Relaxed structures: Ibam SiSe2(110) on Fd-3m MgAl2O4(100)

2 cells of SiSe2(110) on 2 of MgAl2O4(100), with [001] along [011]; the film is strained by +0.4% and −2.6% in the plane and +0.5% along its normal. The learned potential PET-MAD placed the film on the substrate, for up to three pairs of terminations. DFT then relaxed up to 6 Å on each side of the interface, with the rest of the substrate held and the rest of the film rigid, and the same atoms of each slab alone.

The strained slab of Ibam SiSe2(110) alone (32 Se and 16 Si atoms), relaxed in r2SCAN+rVV10:
48
Lattice="5.7005 0 0 0 11.401 0 0 0 32" pbc="T T F"
Se 4.44 2.601 6.612
Se 1.587 8.302 6.611
Se 1.589 4.648 7.919
Se 4.437 10.349 7.919
Si 0.162 2.93 8.347
Si 3.017 2.93 8.348
Si 0.164 8.63 8.347
Si 3.01 8.63 8.347
Se 1.589 1.203 8.743
Se 4.437 6.903 8.742
Se 4.44 3.264 10.091
Se 1.587 8.964 10.09
Se 1.599 5.214 11.693
Se 4.449 10.915 11.693
Se 1.597 1.555 12.966
Se 4.448 7.255 12.966
Si 0.176 5.554 13.434
Si 3.02 5.553 13.435
Si 0.169 11.254 13.435
Si 3.026 11.255 13.434
Se 4.449 3.853 13.907
Se 1.598 9.554 13.907
Se 4.448 0.185 15.178
Se 1.598 5.885 15.178
Se 1.599 2.026 16.817
Se 4.449 7.726 16.817
Se 4.448 4.067 18.09
Se 1.597 9.767 18.09
Si 0.176 2.366 18.558
Si 3.02 2.365 18.559
Si 0.169 8.065 18.559
Si 3.026 8.066 18.558
Se 4.449 0.665 19.031
Se 1.598 6.365 19.031
Se 1.598 2.697 20.302
Se 4.448 8.397 20.302
Se 4.451 4.66 21.919
Se 1.601 10.36 21.919
Se 4.45 1.014 23.269
Se 1.599 6.715 23.269
Si 0.172 4.989 23.659
Si 3.024 4.987 23.656
Si 0.174 10.688 23.656
Si 3.023 10.69 23.659
Se 1.598 3.268 24.075
Se 4.448 8.968 24.075
Se 4.447 5.308 25.395
Se 1.597 11.009 25.395
